Relaxed structures from a DFT study of a stack of amorphous ZrO2 on amorphous SiO2

They can include metastable forms and reference structures, such as a clean host or a free molecule. Learned potentials proposed many of the starting structures, and made any amorphous part.

A periodic cell (O150Si35Zr40), relaxed in r2SCAN:
225
Lattice="11 0 0 0 11 0 0 0 24.5741" pbc="T T T"
O 7.048 3.714 0.088
Zr 8.058 7.372 0.12
Si 8.009 2.395 0.202
Zr 3.297 10.785 0.237
O 0.771 8.722 0.518
O 1.233 3.295 0.556
O 7.044 1.274 0.932
Zr 4.338 7.6 0.914
O 9.32 2.822 1.093
Zr 10.626 4.658 1.179
O 6.257 8.008 1.237
O 1.607 0.308 1.275
Zr 10.793 10.38 1.327
O 9.046 8.747 1.4
O 8.729 5.875 1.504
Zr 7.263 10.101 1.492
O 3.98 0.89 1.89
O 3.372 9.258 1.942
O 9.037 0.161 2.029
Zr 2.246 2.154 2.106
O 0.642 5.932 2.323
O 4.178 3.373 2.522
O 3.456 6.699 2.507
Zr 5.678 1.966 2.735
O 0.215 1.553 2.982
O 7.395 3.037 3.007
O 0.214 9.16 3.002
O 5.843 10.799 2.959
Zr 9.271 1.927 3.156
Zr 7.878 5.021 3.208
O 9.826 4.168 3.258
Zr 1.683 7.696 3.263
O 7.532 9.116 3.315
Zr 9.351 8.287 3.434
O 1.635 3.581 3.453
Zr 3.731 10.475 3.553
Zr 3.948 5.053 3.721
O 5.947 5.484 3.687
O 2.578 1.054 3.978
O 8.191 0.612 4.414
Zr 0.372 5.057 4.4
O 8.353 6.655 4.375
O 10.935 7.165 4.49
O 2.734 8.805 4.573
O 5.378 1.709 4.678
O 2.201 6.027 4.664
Zr 6.715 10.09 4.903
Zr 1.142 2.034 5.053
O 9.999 2.366 5.247
O 4.713 10.192 5.279
O 3.862 3.868 5.396
O 9.232 9.112 5.35
O 7.623 4.408 5.516
O 6.174 8.162 5.529
O 0.291 0.181 5.667
O 4.476 6.284 5.674
Zr 6.535 6.193 5.782
O 1.252 3.915 5.897
Zr 9.22 0.375 6.141
O 10.171 5.346 6.12
Zr 4.155 8.382 6.241
Zr 9.83 7.357 6.324
Zr 4.465 2.177 6.418
O 2.416 1.61 6.707
Zr 9.064 3.649 6.665
Zr 2.772 5.172 6.689
O 7.315 10.653 6.776
O 8.052 6.787 7.158
O 0.496 8.084 7.222
Zr 0.919 10.133 7.216
O 8.403 1.841 7.263
O 2.842 9.705 7.427
O 4.893 0.544 7.642
O 3.194 7.023 7.596
O 5.934 2.87 7.686
O 9.887 10.332 7.822
O 3.431 3.674 8.028
O 5.121 8.744 8.008
O 0.041 3.026 8.142
O 1.259 5.516 8.125
O 5.833 5.75 8.186
Zr 6.788 0.964 8.338
Zr 1.853 2.242 8.645
O 8.809 4.23 8.614
O 1.01 0.391 8.789
Zr 1.666 7.416 8.921
Zr 7.801 6.041 9.077
Zr 4.012 10.355 9.091
Zr 5.119 3.986 9.363
Zr 10.844 4.629 9.366
O 9.812 6.515 9.362
Zr 4.896 7.358 9.446
O 3.397 1.315 9.659
O 6.074 10.448 9.743
O 8.448 1.092 9.761
O 3.184 8.508 9.786
O 0.425 8.918 9.774
Zr 10.155 10.751 9.824
O 6.936 7.604 9.937
O 3.772 5.777 10.052
O 5.998 2.203 10.179
O 6.877 4.632 10.326
O 1.407 3.534 10.434
O 1.071 6.246 10.629
Zr 7.998 2.9 10.696
O 9.066 9.264 10.801
O 9.849 3.744 11.043
Zr 10.412 7.642 11.073
O 10.894 0.931 11.192
O 4.024 3.648 11.184
Zr 7.053 9.361 11.15
O 3.874 10.575 11.444
O 5.107 8.309 11.453
Zr 4.217 1.667 11.581
Zr 2.605 5.064 11.618
Zr 0.244 2.62 12.07
O 8.938 6.617 12.067
O 7.37 10.881 12.345
Si 4.177 9.287 12.369
O 2.378 1.899 12.525
O 7.941 2.41 12.586
O 0.387 7.803 12.761
O 5.496 1.593 13.073
Si 7.057 1.194 13.22
O 1.02 4.345 13.186
O 3.49 5.912 13.193
O 7.258 8.2 13.174
O 2.928 8.674 13.194
Si 8.382 7.038 13.502
O 5.213 9.737 13.574
O 0.308 1.859 13.94
Si 1.852 1.424 14.014
O 2.02 10.857 14.18
Si 0.067 7.587 14.319
Si 6.161 8.673 14.33
O 7.698 5.85 14.353
O 9.644 4.161 14.464
O 9.46 7.78 14.47
Si 0.241 4.567 14.632
Si 4.322 6.046 14.565
O 5.356 7.315 14.614
Si 2.317 9.34 14.553
O 7.469 0.925 14.76
O 5.066 4.615 14.792
O 0.436 6.142 14.903
O 2.775 2.184 15.081
O 0.963 8.667 15.107
Si 8.396 4.758 15.335
O 7.033 9.395 15.487
O 3.399 9.282 15.753
O 7.218 3.797 15.936
O 3.469 6.29 15.944
Si 7.655 10.859 15.938
O 0.687 3.859 16.015
Si 5.6 3.908 16.155
O 4.936 2.454 16.456
O 9.198 10.898 16.457
Si 3.385 2.004 16.565
O 9.111 5.462 16.601
O 3.093 0.51 17.072
O 0.299 1.422 17.064
O 6.814 0.3 17.24
Si 3.36 9.94 17.227
Si 0.887 2.937 17.319
O 5.075 4.824 17.408
Si 4.21 6.211 17.392
O 2.492 2.917 17.568
O 5.329 7.358 17.634
Si 9.994 0.65 17.661
O 4.763 9.842 17.942
Si 8.932 5.723 18.175
O 2.357 9.092 18.168
O 9.139 1.804 18.45
O 7.628 6.57 18.439
Si 6.168 10.395 18.392
O 3.109 6.5 18.546
O 0.156 3.466 18.673
O 10.206 6.546 18.709
O 7.028 9.063 18.735
Si 6.447 7.549 18.789
O 10.348 10.562 18.811
O 8.708 4.339 18.967
Si 2.597 7.893 19.242
Si 9.683 3.102 19.269
O 5.976 0.285 19.705
O 1.213 7.606 19.954
Si 10.673 7.225 20.089
O 5.9 7.159 20.267
Si 9.871 10.195 20.319
O 3.633 8.394 20.401
O 9.862 8.586 20.447
O 8.396 10.752 20.668
Si 7 0.519 20.912
O 9.67 2.874 20.887
O 7.201 2.104 21.029
O 10.482 6.154 21.298
Si 4.715 7.572 21.291
O 10.895 10.909 21.358
Si 8.359 2.869 21.849
O 3.945 6.283 21.895
O 7.808 4.34 22.216
O 6.287 10.987 22.253
O 5.391 8.504 22.458
Si 0.414 0.348 22.816
O 0.987 1.882 22.798
Si 10.68 6.589 22.85
O 1.054 7.508 22.798
O 5.198 4.225 22.883
O 2.589 4.12 22.955
Si 3.871 5.148 23.066
O 1.704 10.291 23.135
Si 6.118 9.735 23.229
O 8.554 2.072 23.264
O 9.442 7.482 23.319
Si 6.685 4.636 23.36
Si 1.978 2.813 23.706
Si 1.588 8.691 23.726
O 6.759 6.174 23.765
O 10.78 5.363 23.912
O 10.414 0.055 24.023
O 7.506 9.359 23.976
O 3.176 8.639 24.062
O 3.119 1.806 24.275
O 3.903 5.924 24.479
O 5.265 10.233 24.539

A periodic cell (O150Si35Zr40), relaxed in HSE06:
225
Lattice="11 0 0 0 11 0 0 0 24.5741" pbc="T T T"
O 7.039 3.702 0.098
Zr 8.044 7.378 0.142
Si 8.005 2.393 0.216
Zr 3.302 10.783 0.268
O 0.755 8.741 0.517
O 1.213 3.293 0.581
Zr 4.33 7.605 0.936
O 7.048 1.272 0.954
O 9.31 2.829 1.109
Zr 10.615 4.665 1.186
O 6.238 8.025 1.241
O 1.612 0.291 1.309
Zr 10.799 10.378 1.341
O 9.024 8.747 1.419
O 8.726 5.876 1.528
Zr 7.268 10.109 1.51
O 3.977 0.901 1.92
O 3.416 9.284 1.942
O 9.041 0.157 2.029
Zr 2.232 2.136 2.121
O 0.651 5.897 2.336
O 3.449 6.707 2.524
O 4.178 3.386 2.565
Zr 5.667 1.974 2.761
O 0.197 1.524 2.993
O 7.388 3.034 3.024
O 0.209 9.126 2.997
O 5.849 10.815 2.972
Zr 9.271 1.915 3.155
Zr 7.891 5.004 3.223
O 9.823 4.16 3.263
Zr 1.671 7.67 3.297
O 7.539 9.138 3.331
Zr 9.345 8.29 3.445
O 1.601 3.534 3.471
Zr 3.731 10.479 3.559
Zr 3.979 5.072 3.739
O 5.965 5.501 3.69
O 2.555 1.037 3.983
O 8.207 0.606 4.421
Zr 0.386 5.027 4.392
O 8.345 6.664 4.373
O 10.933 7.139 4.477
O 2.742 8.794 4.557
O 5.352 1.709 4.69
O 2.207 6.009 4.668
Zr 6.71 10.104 4.904
Zr 1.138 2.022 5.062
O 10.002 2.363 5.251
O 4.714 10.175 5.266
O 3.878 3.889 5.407
O 9.261 9.089 5.355
O 7.628 4.425 5.505
O 6.179 8.18 5.538
O 0.292 0.188 5.709
O 4.498 6.297 5.67
Zr 6.554 6.226 5.752
O 1.265 3.909 5.894
O 10.177 5.327 6.09
Zr 9.219 0.388 6.152
Zr 4.155 8.382 6.237
Zr 9.836 7.332 6.303
Zr 4.462 2.198 6.431
Zr 9.058 3.657 6.645
O 2.429 1.635 6.707
Zr 2.769 5.166 6.687
O 7.322 10.671 6.761
O 8.066 6.766 7.149
O 0.476 8.073 7.22
Zr 0.895 10.116 7.241
O 8.398 1.854 7.253
O 2.825 9.703 7.422
O 4.899 0.551 7.634
O 3.177 7.02 7.568
O 5.93 2.871 7.689
O 9.876 10.349 7.828
O 3.44 3.679 8.031
O 5.106 8.734 7.999
O 1.26 5.52 8.122
O 0.067 3.03 8.156
O 5.834 5.753 8.218
Zr 6.785 0.97 8.329
Zr 1.861 2.237 8.635
O 8.84 4.253 8.573
O 0.995 0.4 8.78
Zr 1.673 7.415 8.905
Zr 7.806 6.028 9.067
Zr 4.023 10.345 9.069
Zr 5.135 3.989 9.359
Zr 10.853 4.626 9.362
O 9.807 6.495 9.39
Zr 4.907 7.357 9.444
O 3.389 1.291 9.648
O 8.443 1.087 9.746
O 0.426 8.913 9.745
O 6.084 10.438 9.711
O 3.195 8.499 9.763
Zr 10.154 10.759 9.82
O 6.939 7.592 9.925
O 3.797 5.782 10.06
O 6 2.199 10.163
O 6.91 4.603 10.3
O 1.416 3.543 10.432
O 1.088 6.255 10.613
Zr 8.004 2.874 10.699
O 9.075 9.264 10.781
O 9.855 3.707 11.015
Zr 10.42 7.646 11.057
Zr 7.063 9.355 11.115
O 10.882 0.935 11.18
O 4.023 3.638 11.153
O 5.121 8.325 11.434
O 3.892 10.575 11.425
Zr 4.216 1.662 11.556
Zr 2.619 5.066 11.591
Zr 0.268 2.616 12.048
O 8.96 6.63 12.063
O 7.355 10.864 12.313
Si 4.192 9.294 12.358
O 2.389 1.894 12.516
O 7.926 2.386 12.571
O 0.388 7.812 12.74
O 5.489 1.573 13.042
O 7.265 8.199 13.149
Si 7.045 1.169 13.198
O 1 4.337 13.171
O 3.488 5.892 13.177
O 2.945 8.685 13.187
Si 8.396 7.049 13.491
O 5.221 9.733 13.569
O 0.314 1.86 13.909
Si 1.851 1.419 14
O 2.006 10.852 14.16
O 7.713 5.866 14.345
Si 0.072 7.589 14.296
Si 6.17 8.662 14.306
O 9.632 4.163 14.482
Si 4.322 6.044 14.545
O 9.47 7.797 14.453
Si 2.322 9.345 14.544
Si 0.23 4.564 14.62
O 5.359 7.308 14.579
O 7.469 0.893 14.732
O 5.061 4.615 14.783
O 0.424 6.14 14.875
O 2.766 2.163 15.082
O 0.976 8.656 15.088
Si 8.389 4.777 15.341
O 7.046 9.373 15.466
O 3.386 9.306 15.759
O 7.207 3.817 15.932
O 3.482 6.303 15.926
Si 7.649 10.84 15.921
O 0.683 3.865 16.004
Si 5.591 3.915 16.148
O 4.92 2.467 16.451
O 9.18 10.897 16.472
Si 3.374 2.006 16.566
O 9.085 5.489 16.61
O 0.277 1.433 17.05
O 3.094 0.519 17.094
O 6.778 0.276 17.201
Si 3.346 9.947 17.239
Si 0.872 2.942 17.309
O 5.064 4.83 17.397
Si 4.214 6.221 17.377
O 2.474 2.918 17.559
O 5.341 7.353 17.628
Si 9.986 0.656 17.663
O 4.741 9.835 17.968
Si 8.921 5.729 18.188
O 2.344 9.096 18.176
Si 6.157 10.392 18.38
O 9.13 1.805 18.453
O 3.113 6.514 18.526
O 7.624 6.571 18.481
O 0.144 3.463 18.666
O 10.193 6.543 18.732
O 7.017 9.065 18.73
Si 6.439 7.553 18.797
O 10.368 10.586 18.818
O 8.702 4.335 18.959
Si 2.593 7.891 19.24
Si 9.674 3.102 19.269
O 6.002 0.304 19.68
O 1.216 7.575 19.949
Si 10.674 7.227 20.102
O 5.884 7.176 20.272
Si 9.895 10.211 20.324
O 3.615 8.384 20.411
O 9.891 8.605 20.448
O 8.417 10.759 20.659
Si 7.015 0.51 20.899
O 9.656 2.88 20.887
O 7.2 2.092 21.051
O 10.473 6.176 21.325
Si 4.702 7.572 21.3
O 10.907 10.918 21.378
Si 8.355 2.864 21.861
O 3.942 6.277 21.903
O 7.8 4.332 22.229
O 6.299 10.946 22.221
O 5.374 8.492 22.475
Si 0.433 0.357 22.832
O 1.008 1.889 22.812
O 1.04 7.533 22.811
O 5.199 4.234 22.899
Si 10.672 6.61 22.874
O 2.598 4.122 22.997
Si 3.875 5.155 23.085
Si 6.109 9.729 23.229
O 1.723 10.303 23.152
O 8.555 2.078 23.28
Si 6.686 4.631 23.376
O 9.426 7.484 23.352
Si 1.976 2.819 23.742
Si 1.586 8.708 23.739
O 6.778 6.161 23.794
O 10.783 5.388 23.939
O 10.444 0.068 24.045
O 7.485 9.355 23.999
O 3.165 8.644 24.098
O 3.099 1.814 24.342
O 3.917 5.944 24.488
O 5.251 10.27 24.511
